Relaxed structures from a DFT study of these cases:
- (cyclopentadienyl)trimethoxohafnium adsorbed on bare Ru(0001)
- the reaction HfCp(OMe)3 → C8H13HfO3* + H* (by C-H scission; HfCp(OMe)3 = (cyclopentadienyl)trimethoxohafnium) on bare Ru(0001)
- the reaction HfCp(OMe)3 → Hf(C5H5)(OMe)2* + OMe* (HfCp(OMe)3 = (cyclopentadienyl)trimethoxohafnium) on bare Ru(0001)

They can include metastable forms and reference structures, such as a clean host or a free molecule. Learned potentials proposed many of the starting structures, and made any amorphous part.

A slab (C8H14HfO3Ru64), relaxed in r2SCAN+rVV10 with the first 32 atoms held:
90
Lattice="10.788 0 0 -5.394 9.3427 0 0 0 27.5" pbc="T T F"
Ru 0 1.557 6
Ru 2.697 1.557 6
Ru 5.394 1.557 6
Ru 8.091 1.557 6
Ru -1.348 3.893 6
Ru 1.348 3.893 6
Ru 4.045 3.893 6
Ru 6.743 3.893 6
Ru -2.697 6.228 6
Ru 0 6.228 6
Ru 2.697 6.228 6
Ru 5.394 6.228 6
Ru -4.045 8.564 6
Ru -1.348 8.564 6
Ru 1.348 8.564 6
Ru 4.045 8.564 6
Ru 1.348 0.779 8.126
Ru 4.045 0.779 8.126
Ru 6.743 0.779 8.126
Ru 9.44 0.779 8.126
Ru 0 3.114 8.126
Ru 2.697 3.114 8.126
Ru 5.394 3.114 8.126
Ru 8.091 3.114 8.126
Ru -1.348 5.45 8.126
Ru 1.348 5.45 8.126
Ru 4.045 5.45 8.126
Ru 6.743 5.45 8.126
Ru -2.697 7.786 8.126
Ru 0 7.786 8.126
Ru 2.697 7.786 8.126
Ru 5.394 7.786 8.126
Ru -0.001 1.551 10.229
Ru -1.357 3.905 10.202
Ru 4.049 3.898 10.244
Ru 1.35 8.562 10.25
Ru 2.695 1.555 10.266
Ru 5.391 1.557 10.251
Ru 8.092 1.555 10.254
Ru 1.353 3.89 10.257
Ru 6.737 3.891 10.253
Ru -2.703 6.239 10.26
Ru 0.002 6.227 10.261
Ru 2.688 6.225 10.263
Ru 5.39 6.234 10.266
Ru -4.046 8.567 10.254
Ru -1.345 8.566 10.263
Ru 4.041 8.563 10.257
Ru 4.082 0.759 12.292
Ru 6.742 0.779 12.306
Ru 9.415 0.784 12.301
Ru -0.082 3.113 12.256
Ru 5.428 3.114 12.289
Ru 8.098 3.118 12.298
Ru 6.744 5.45 12.3
Ru -1.373 5.452 12.293
Ru 4.076 5.483 12.295
Ru -2.691 7.768 12.299
Ru -0.013 7.799 12.302
Ru 2.713 7.803 12.304
Ru 5.384 7.772 12.297
Ru 1.336 0.796 12.353
Ru 2.769 3.108 12.354
Ru 1.335 5.445 12.367
O 1.244 1.039 14.434
O 2.9 3.078 14.514
O 1.282 5.228 14.475
Hf 0.844 3.146 14.709
H 4.886 3.46 14.911
H 3.842 4.906 14.854
H -3.409 8.506 14.868
H 0.391 7.03 14.983
H 2.168 7.024 14.974
C 2.052 0.198 15.23
H 3.104 0.514 15.193
C 3.889 3.848 15.16
C 1.28 6.425 15.22
H 8.469 2.966 15.262
C -1.428 3.031 15.871
H -1.128 5.226 16.066
H 9.916 0.899 16.157
H 3.748 3.79 16.247
H 1.705 0.224 16.269
C -0.802 4.223 16.304
H 1.287 6.209 16.292
C -0.675 1.941 16.36
C 0.41 2.456 17.108
C 0.33 3.868 17.075
H 1.165 1.882 17.624
H 1.013 4.545 17.565

A slab (C8H14HfO3Ru64), relaxed in r2SCAN+rVV10 with the first 32 atoms held:
90
Lattice="10.788 0 0 -5.394 9.3427 0 0 0 27.5" pbc="T T F"
Ru 0 1.557 6
Ru 2.697 1.557 6
Ru 5.394 1.557 6
Ru 8.091 1.557 6
Ru -1.348 3.893 6
Ru 1.348 3.893 6
Ru 4.045 3.893 6
Ru 6.743 3.893 6
Ru -2.697 6.228 6
Ru 0 6.228 6
Ru 2.697 6.228 6
Ru 5.394 6.228 6
Ru -4.045 8.564 6
Ru -1.348 8.564 6
Ru 1.348 8.564 6
Ru 4.045 8.564 6
Ru 1.348 0.779 8.126
Ru 4.045 0.779 8.126
Ru 6.743 0.779 8.126
Ru 9.44 0.779 8.126
Ru 0 3.114 8.126
Ru 2.697 3.114 8.126
Ru 5.394 3.114 8.126
Ru 8.091 3.114 8.126
Ru -1.348 5.45 8.126
Ru 1.348 5.45 8.126
Ru 4.045 5.45 8.126
Ru 6.743 5.45 8.126
Ru -2.697 7.786 8.126
Ru 0 7.786 8.126
Ru 2.697 7.786 8.126
Ru 5.394 7.786 8.126
Ru 2.695 1.551 10.228
Ru 1.34 3.905 10.202
Ru 6.747 3.898 10.244
Ru 4.047 8.562 10.25
Ru 0.001 1.555 10.253
Ru 5.391 1.556 10.265
Ru 8.088 1.557 10.252
Ru -1.354 3.891 10.253
Ru 4.05 3.89 10.257
Ru -2.701 6.235 10.266
Ru -0.006 6.239 10.26
Ru 2.699 6.228 10.26
Ru 5.386 6.225 10.264
Ru -4.05 8.562 10.257
Ru -1.349 8.567 10.254
Ru 1.352 8.565 10.263
Ru 1.325 0.782 12.299
Ru 6.778 0.761 12.293
Ru 9.44 0.779 12.306
Ru 0.006 3.12 12.299
Ru 2.617 3.112 12.253
Ru 8.126 3.112 12.291
Ru -1.345 5.45 12.3
Ru 1.324 5.452 12.293
Ru 6.773 5.482 12.297
Ru -2.708 7.774 12.299
Ru 0.005 7.767 12.3
Ru 2.684 7.8 12.302
Ru 5.409 7.804 12.303
Ru 4.033 0.795 12.355
Ru 5.465 3.109 12.352
Ru 4.03 5.446 12.366
O 3.952 1.045 14.435
O 5.59 3.095 14.51
O 3.963 5.234 14.477
Hf 3.53 3.151 14.705
H 6.528 4.933 14.812
H 7.572 3.488 14.915
H -0.687 8.522 14.884
H 3.047 7.029 14.963
H 4.824 7.037 14.99
C 6.572 3.882 15.145
C 4.785 0.221 15.224
H 5.836 0.535 15.151
H 0.354 2.948 15.216
C 3.937 6.431 15.219
C 1.238 3.02 15.835
H 1.522 5.217 16.029
H 1.803 0.891 16.129
H 6.42 3.856 16.231
H 4.471 0.27 16.273
C 1.991 1.935 16.334
C 1.851 4.217 16.273
H 3.923 6.218 16.292
C 3.062 2.457 17.097
C 2.975 3.868 17.061
H 3.812 1.888 17.626
H 3.647 4.549 17.561

A slab (C8H14HfO3Ru64), relaxed in r2SCAN+rVV10 with the first 32 atoms held:
90
Lattice="10.788 0 0 -5.394 9.3427 0 0 0 27.5" pbc="T T F"
Ru 0 1.557 6
Ru 2.697 1.557 6
Ru 5.394 1.557 6
Ru 8.091 1.557 6
Ru -1.348 3.893 6
Ru 1.348 3.893 6
Ru 4.045 3.893 6
Ru 6.743 3.893 6
Ru -2.697 6.228 6
Ru 0 6.228 6
Ru 2.697 6.228 6
Ru 5.394 6.228 6
Ru -4.045 8.564 6
Ru -1.348 8.564 6
Ru 1.348 8.564 6
Ru 4.045 8.564 6
Ru 1.348 0.779 8.126
Ru 4.045 0.779 8.126
Ru 6.743 0.779 8.126
Ru 9.44 0.779 8.126
Ru 0 3.114 8.126
Ru 2.697 3.114 8.126
Ru 5.394 3.114 8.126
Ru 8.091 3.114 8.126
Ru -1.348 5.45 8.126
Ru 1.348 5.45 8.126
Ru 4.045 5.45 8.126
Ru 6.743 5.45 8.126
Ru -2.697 7.786 8.126
Ru 0 7.786 8.126
Ru 2.697 7.786 8.126
Ru 5.394 7.786 8.126
Ru -1.348 3.893 10.249
Ru 2.698 6.232 10.236
Ru 1.348 8.564 10.231
Ru 4.043 8.563 10.236
Ru 0.01 1.561 10.252
Ru 2.693 1.559 10.301
Ru 5.383 1.561 10.253
Ru 8.087 1.558 10.261
Ru 1.349 3.882 10.251
Ru 4.041 3.885 10.257
Ru 6.736 3.892 10.253
Ru -2.699 6.234 10.253
Ru -0.002 6.233 10.261
Ru 5.388 6.232 10.257
Ru -4.041 8.572 10.257
Ru -1.357 8.573 10.254
Ru 6.765 0.79 12.28
Ru 9.414 0.787 12.285
Ru -0.049 3.142 12.285
Ru 5.425 3.14 12.299
Ru 8.084 3.118 12.3
Ru -1.356 5.454 12.3
Ru 1.329 5.468 12.285
Ru 4.068 5.474 12.283
Ru 6.734 5.455 12.301
Ru -2.703 7.747 12.299
Ru 0.001 7.76 12.279
Ru 2.702 7.783 12.284
Ru 5.385 7.754 12.283
Ru 1.288 0.747 12.388
Ru 4.101 0.747 12.383
Ru 2.694 3.183 12.388
O 4.395 0.59 14.534
H 9.692 0.964 14.509
H 1.298 5.138 14.494
H 6.451 0.456 14.646
O 0.96 0.742 14.57
O 2.524 3.473 14.569
H 0.174 8.241 14.672
H 2.991 5.433 15.012
H 4.897 8.69 15.005
C 0.15 9.289 15.017
C 10.475 0.425 15.081
Hf 2.714 1.551 15.065
C 2.152 4.732 15.076
H -0.407 0.758 16.119
H 1.801 4.645 16.109
H 0.174 9.297 16.111
H 5.065 1.782 17.2
H -1.659 8.763 17.196
C 3.3 0.406 17.251
C 1.923 0.685 17.31
C 3.996 1.643 17.252
C 1.753 2.091 17.325
C 3.043 2.675 17.312
H 3.271 3.729 17.32
H -4.254 9.286 17.314
H 0.811 2.621 17.353

A slab (C8H14HfO3Ru64), relaxed in r2SCAN+rVV10 with the first 32 atoms held:
90
Lattice="10.788 0 0 -5.394 9.3427 0 0 0 27.5" pbc="T T F"
Ru 0 1.557 6
Ru 2.697 1.557 6
Ru 5.394 1.557 6
Ru 8.091 1.557 6
Ru -1.348 3.893 6
Ru 1.348 3.893 6
Ru 4.045 3.893 6
Ru 6.743 3.893 6
Ru -2.697 6.228 6
Ru 0 6.228 6
Ru 2.697 6.228 6
Ru 5.394 6.228 6
Ru -4.045 8.564 6
Ru -1.348 8.564 6
Ru 1.348 8.564 6
Ru 4.045 8.564 6
Ru 1.348 0.779 8.126
Ru 4.045 0.779 8.126
Ru 6.743 0.779 8.126
Ru 9.44 0.779 8.126
Ru 0 3.114 8.126
Ru 2.697 3.114 8.126
Ru 5.394 3.114 8.126
Ru 8.091 3.114 8.126
Ru -1.348 5.45 8.126
Ru 1.348 5.45 8.126
Ru 4.045 5.45 8.126
Ru 6.743 5.45 8.126
Ru -2.697 7.786 8.126
Ru 0 7.786 8.126
Ru 2.697 7.786 8.126
Ru 5.394 7.786 8.126
Ru 0.004 1.561 10.245
Ru 2.692 1.555 10.244
Ru 5.394 1.553 10.244
Ru 8.089 1.559 10.244
Ru 1.352 3.89 10.243
Ru 4.035 3.899 10.244
Ru 6.745 3.895 10.244
Ru 2.702 6.227 10.243
Ru 5.394 6.233 10.244
Ru 4.044 8.559 10.245
Ru -1.349 3.889 10.26
Ru -2.695 6.232 10.263
Ru 0.001 6.228 10.265
Ru -4.05 8.567 10.261
Ru -1.351 8.561 10.263
Ru 1.351 8.567 10.261
Ru 4.029 0.736 12.291
Ru 1.319 0.758 12.298
Ru 6.76 0.758 12.295
Ru 9.432 0.783 12.306
Ru -0.025 3.109 12.297
Ru 5.406 3.108 12.298
Ru 8.117 3.11 12.294
Ru -1.352 5.444 12.304
Ru 1.319 5.467 12.284
Ru 6.77 5.485 12.29
Ru -2.703 7.79 12.31
Ru 0.002 7.793 12.303
Ru 2.688 7.81 12.297
Ru 5.396 7.82 12.298
Ru 2.686 3.104 12.414
Ru 4.05 5.465 12.418
C 3.669 2.737 14.406
C 5.034 3.331 14.414
C 4.853 4.809 14.414
C 2.683 3.817 14.501
C 3.422 5.11 14.503
H 3.482 1.727 14.753
H 5.626 5.483 14.769
H 5.885 2.843 14.889
H 1.691 3.71 14.925
H 3.01 6.016 14.929
H 7.382 5.373 16.405
H 4.122 0.178 16.493
H 0.943 5.609 16.537
Hf 4.077 3.858 16.631
O 4.074 2.072 17.301
O 5.655 4.698 17.307
O 2.591 4.757 17.438
C 6.952 5.206 17.401
C 4.099 0.686 17.466
C 1.351 5.392 17.532
H 7.598 4.505 17.939
H 6.946 6.159 17.939
H 3.211 0.351 18.01
H 4.989 0.387 18.028
H 0.637 4.756 18.064
H 1.449 6.336 18.076

A slab (C8H14HfO3Ru64), relaxed in r2SCAN+rVV10 with the first 32 atoms held:
90
Lattice="10.788 0 0 -5.394 9.3427 0 0 0 27.5" pbc="T T F"
Ru 0 1.557 6
Ru 2.697 1.557 6
Ru 5.394 1.557 6
Ru 8.091 1.557 6
Ru -1.348 3.893 6
Ru 1.348 3.893 6
Ru 4.045 3.893 6
Ru 6.743 3.893 6
Ru -2.697 6.228 6
Ru 0 6.228 6
Ru 2.697 6.228 6
Ru 5.394 6.228 6
Ru -4.045 8.564 6
Ru -1.348 8.564 6
Ru 1.348 8.564 6
Ru 4.045 8.564 6
Ru 1.348 0.779 8.126
Ru 4.045 0.779 8.126
Ru 6.743 0.779 8.126
Ru 9.44 0.779 8.126
Ru 0 3.114 8.126
Ru 2.697 3.114 8.126
Ru 5.394 3.114 8.126
Ru 8.091 3.114 8.126
Ru -1.348 5.45 8.126
Ru 1.348 5.45 8.126
Ru 4.045 5.45 8.126
Ru 6.743 5.45 8.126
Ru -2.697 7.786 8.126
Ru 0 7.786 8.126
Ru 2.697 7.786 8.126
Ru 5.394 7.786 8.126
Ru 6.737 3.896 10.25
Ru -2.699 6.233 10.25
Ru 2.694 6.232 10.234
Ru -4.039 8.569 10.249
Ru 1.348 8.563 10.237
Ru 4.041 8.569 10.235
Ru 0.009 1.562 10.259
Ru 2.696 1.558 10.3
Ru 5.381 1.56 10.251
Ru 8.092 1.556 10.259
Ru -1.345 3.889 10.252
Ru 1.349 3.886 10.257
Ru 4.04 3.883 10.253
Ru 0.001 6.23 10.257
Ru 5.39 6.231 10.261
Ru -1.357 8.575 10.257
Ru 6.765 0.784 12.29
Ru 9.411 0.804 12.281
Ru -0.035 3.133 12.304
Ru 5.436 3.146 12.286
Ru 8.092 3.115 12.299
Ru -1.346 5.453 12.301
Ru 1.321 5.479 12.284
Ru 4.057 5.461 12.282
Ru 6.744 5.451 12.297
Ru -2.68 7.741 12.292
Ru 0 7.756 12.283
Ru 2.685 7.79 12.287
Ru 5.38 7.77 12.286
Ru 1.292 0.737 12.382
Ru 4.098 0.75 12.387
Ru 2.69 3.183 12.387
H 4.924 8.372 14.343
O 1.064 0.411 14.514
H 6.465 1.023 14.494
H 3.976 5.188 14.545
O 4.412 0.774 14.592
O 2.817 3.479 14.551
H 2.243 5.422 14.937
C 5.78 8.62 15.01
C 5.697 0.502 15.103
Hf 2.643 1.551 15.056
C 3.102 4.753 15.071
H -4.342 7.754 15.077
H 0.502 8.769 15.081
H 5.336 8.837 15.987
H 5.799 0.895 16.119
H 3.369 4.689 16.131
H 0.217 1.505 17.088
C 1.291 1.522 17.196
C 2.089 2.68 17.236
H 1.721 3.692 17.177
C 2.15 0.396 17.276
C 3.448 2.279 17.327
H -3.54 8.702 17.268
H 4.348 0.243 17.45
C 3.472 0.867 17.372
H 4.309 2.932 17.365

A slab (C8H14HfO3Ru64), relaxed in r2SCAN+rVV10 with the first 32 atoms held:
90
Lattice="10.788 0 0 -5.394 9.3427 0 0 0 27.5" pbc="T T F"
Ru 0 1.557 6
Ru 2.697 1.557 6
Ru 5.394 1.557 6
Ru 8.091 1.557 6
Ru -1.348 3.893 6
Ru 1.348 3.893 6
Ru 4.045 3.893 6
Ru 6.743 3.893 6
Ru -2.697 6.228 6
Ru 0 6.228 6
Ru 2.697 6.228 6
Ru 5.394 6.228 6
Ru -4.045 8.564 6
Ru -1.348 8.564 6
Ru 1.348 8.564 6
Ru 4.045 8.564 6
Ru 1.348 0.779 8.126
Ru 4.045 0.779 8.126
Ru 6.743 0.779 8.126
Ru 9.44 0.779 8.126
Ru 0 3.114 8.126
Ru 2.697 3.114 8.126
Ru 5.394 3.114 8.126
Ru 8.091 3.114 8.126
Ru -1.348 5.45 8.126
Ru 1.348 5.45 8.126
Ru 4.045 5.45 8.126
Ru 6.743 5.45 8.126
Ru -2.697 7.786 8.126
Ru 0 7.786 8.126
Ru 2.697 7.786 8.126
Ru 5.394 7.786 8.126
Ru 0.002 1.551 10.246
Ru 1.347 3.894 10.234
Ru -2.703 6.237 10.245
Ru -0.001 6.231 10.234
Ru 2.7 6.232 10.234
Ru 2.697 1.547 10.257
Ru 5.388 1.557 10.254
Ru 8.09 1.558 10.255
Ru -1.349 3.895 10.259
Ru 4.042 3.897 10.258
Ru 6.739 3.894 10.255
Ru 5.398 6.235 10.253
Ru -4.053 8.563 10.307
Ru -1.361 8.572 10.257
Ru 1.348 8.564 10.258
Ru 4.052 8.568 10.253
Ru 4.076 0.799 12.309
Ru 6.735 0.773 12.303
Ru 9.402 0.802 12.295
Ru -0.029 3.135 12.273
Ru 2.721 3.143 12.285
Ru 5.383 3.116 12.303
Ru 8.091 3.119 12.296
Ru -1.347 5.421 12.273
Ru 4.036 5.429 12.284
Ru 6.74 5.412 12.294
Ru 1.36 5.461 12.285
Ru 0.033 7.799 12.285
Ru 2.669 7.793 12.284
Ru 1.329 0.869 12.392
Ru -2.634 7.73 12.391
Ru 5.359 7.769 12.386
H 4.247 7.13 14.2
O 1.086 1.276 14.466
O -2.414 7.304 14.464
H 2.347 2.884 14.842
H 0.596 3.25 14.823
H -0.959 5.88 14.811
H -0.392 7.576 14.857
Hf -3.769 8.728 15.014
C 1.348 2.501 15.112
C -1.228 6.904 15.112
C 4.852 7.482 15.054
H 9.369 0.144 15.47
H 6.141 5.716 15.483
C 5.763 6.679 15.796
C 4.615 8.677 15.789
O 2.934 0.132 16.2
H 1.311 2.357 16.197
H -1.379 6.928 16.197
C 6.123 7.395 16.949
C 5.412 8.633 16.945
H 4.696 0.124 17.244
H 3.816 1.662 17.238
C 3.697 0.574 17.274
H 0.096 0.064 17.695
H -3.959 7.077 17.703
H 3.225 0.308 18.228

A slab (C8H14HfO3Ru64), relaxed in r2SCAN+rVV10 with the first 32 atoms held:
90
Lattice="10.788 0 0 -5.394 9.3427 0 0 0 27.5" pbc="T T F"
Ru 0 1.557 6
Ru 2.697 1.557 6
Ru 5.394 1.557 6
Ru 8.091 1.557 6
Ru -1.348 3.893 6
Ru 1.348 3.893 6
Ru 4.045 3.893 6
Ru 6.743 3.893 6
Ru -2.697 6.228 6
Ru 0 6.228 6
Ru 2.697 6.228 6
Ru 5.394 6.228 6
Ru -4.045 8.564 6
Ru -1.348 8.564 6
Ru 1.348 8.564 6
Ru 4.045 8.564 6
Ru 1.348 0.779 8.126
Ru 4.045 0.779 8.126
Ru 6.743 0.779 8.126
Ru 9.44 0.779 8.126
Ru 0 3.114 8.126
Ru 2.697 3.114 8.126
Ru 5.394 3.114 8.126
Ru 8.091 3.114 8.126
Ru -1.348 5.45 8.126
Ru 1.348 5.45 8.126
Ru 4.045 5.45 8.126
Ru 6.743 5.45 8.126
Ru -2.697 7.786 8.126
Ru 0 7.786 8.126
Ru 2.697 7.786 8.126
Ru 5.394 7.786 8.126
Ru 2.701 1.55 10.245
Ru 5.39 1.559 10.247
Ru -1.357 3.893 10.243
Ru 1.328 3.896 10.214
Ru 4.05 3.892 10.249
Ru 6.737 3.897 10.221
Ru 1.35 8.561 10.248
Ru 4.042 8.562 10.244
Ru -0.007 1.566 10.263
Ru 8.095 1.559 10.262
Ru -2.692 6.234 10.267
Ru -0.004 6.233 10.261
Ru 2.704 6.23 10.269
Ru 5.388 6.227 10.26
Ru -4.049 8.557 10.26
Ru -1.351 8.568 10.252
Ru 1.339 0.728 12.283
Ru 9.427 0.749 12.325
Ru 6.762 0.78 12.297
Ru 2.624 3.106 12.281
Ru 5.435 3.096 12.287
Ru 8.053 3.121 12.317
Ru -1.349 5.464 12.301
Ru 1.323 5.497 12.288
Ru 6.769 5.46 12.292
Ru -2.704 7.76 12.302
Ru 0.003 7.776 12.29
Ru 2.685 7.814 12.3
Ru 5.401 7.795 12.298
Ru 4.069 0.792 12.359
Ru 0.054 3.129 12.405
Ru 4.074 5.443 12.363
H -1.357 2.354 13.36
C 1.366 3.116 14.143
O 4.285 1.06 14.45
O 4.297 5.149 14.448
H 1.48 0.932 14.718
H 1.521 5.304 14.701
Hf 3.899 3.106 14.829
C 1.568 1.977 15.014
C 1.586 4.26 15.006
H 5.179 6.922 15.024
H -0.27 8.609 15.029
C -1.048 9.316 15.348
C 4.397 6.226 15.356
H 3.45 6.778 15.411
H -2.004 8.776 15.372
H 6.983 2.035 16.241
O 5.21 3.079 16.222
C 1.946 2.402 16.288
C 1.955 3.839 16.283
H 4.661 5.842 16.348
H 4.588 0.341 16.352
H 7.116 3.777 16.535
C 6.503 2.891 16.727
H 2.175 1.773 17.137
H 2.191 4.47 17.129
H 6.466 2.714 17.806

A slab (C8H14HfO3Ru64), relaxed in r2SCAN+rVV10 with the first 32 atoms held:
90
Lattice="10.788 0 0 -5.394 9.3427 0 0 0 27.5" pbc="T T F"
Ru 0 1.557 6
Ru 2.697 1.557 6
Ru 5.394 1.557 6
Ru 8.091 1.557 6
Ru -1.348 3.893 6
Ru 1.348 3.893 6
Ru 4.045 3.893 6
Ru 6.743 3.893 6
Ru -2.697 6.228 6
Ru 0 6.228 6
Ru 2.697 6.228 6
Ru 5.394 6.228 6
Ru -4.045 8.564 6
Ru -1.348 8.564 6
Ru 1.348 8.564 6
Ru 4.045 8.564 6
Ru 1.348 0.779 8.126
Ru 4.045 0.779 8.126
Ru 6.743 0.779 8.126
Ru 9.44 0.779 8.126
Ru 0 3.114 8.126
Ru 2.697 3.114 8.126
Ru 5.394 3.114 8.126
Ru 8.091 3.114 8.126
Ru -1.348 5.45 8.126
Ru 1.348 5.45 8.126
Ru 4.045 5.45 8.126
Ru 6.743 5.45 8.126
Ru -2.697 7.786 8.126
Ru 0 7.786 8.126
Ru 2.697 7.786 8.126
Ru 5.394 7.786 8.126
Ru 0.011 1.557 10.227
Ru 5.397 1.563 10.241
Ru 8.09 1.561 10.241
Ru -1.352 3.903 10.221
Ru -4.045 8.559 10.214
Ru 1.349 8.566 10.247
Ru 2.685 1.565 10.273
Ru 1.344 3.896 10.27
Ru 4.04 3.893 10.259
Ru 6.737 3.886 10.254
Ru -2.69 6.24 10.257
Ru 0.001 6.225 10.26
Ru 2.694 6.223 10.253
Ru 5.377 6.232 10.268
Ru -1.345 8.557 10.266
Ru 4.039 8.554 10.265
Ru 1.332 0.761 12.322
Ru 4.094 0.779 12.282
Ru 6.749 0.779 12.302
Ru 9.407 0.813 12.288
Ru -0.059 3.087 12.293
Ru 5.421 3.124 12.296
Ru 8.105 3.118 12.3
Ru -1.37 5.448 12.301
Ru 6.742 5.404 12.291
Ru 4.074 5.467 12.302
Ru -2.686 7.78 12.332
Ru -0.023 7.807 12.292
Ru 2.718 7.809 12.296
Ru 5.377 7.773 12.339
Ru 2.747 3.086 12.376
Ru 1.349 5.521 12.378
O -4.042 8.505 13.817
O 2.738 2.968 14.571
O 1.321 5.603 14.555
Hf 0.873 3.665 14.671
H 3.97 1.365 14.983
H 0.517 7.44 15.047
H 2.295 7.358 15
H 4.721 2.969 15.117
C -3.999 8.331 15.226
C 3.801 2.404 15.303
C 1.386 6.809 15.28
H 8.583 3.604 15.43
H 9.803 1.233 15.486
H -3.944 7.263 15.453
H -3.113 8.836 15.622
H -4.903 8.754 15.672
C -1.282 3.385 15.948
C -0.63 2.128 15.977
H 3.566 2.426 16.373
H 1.411 6.592 16.353
C 0.56 2.27 16.728
C -0.494 4.303 16.679
H -0.716 5.35 16.822
H 1.284 1.493 16.925
C 0.652 3.619 17.157
H 1.452 4.046 17.745
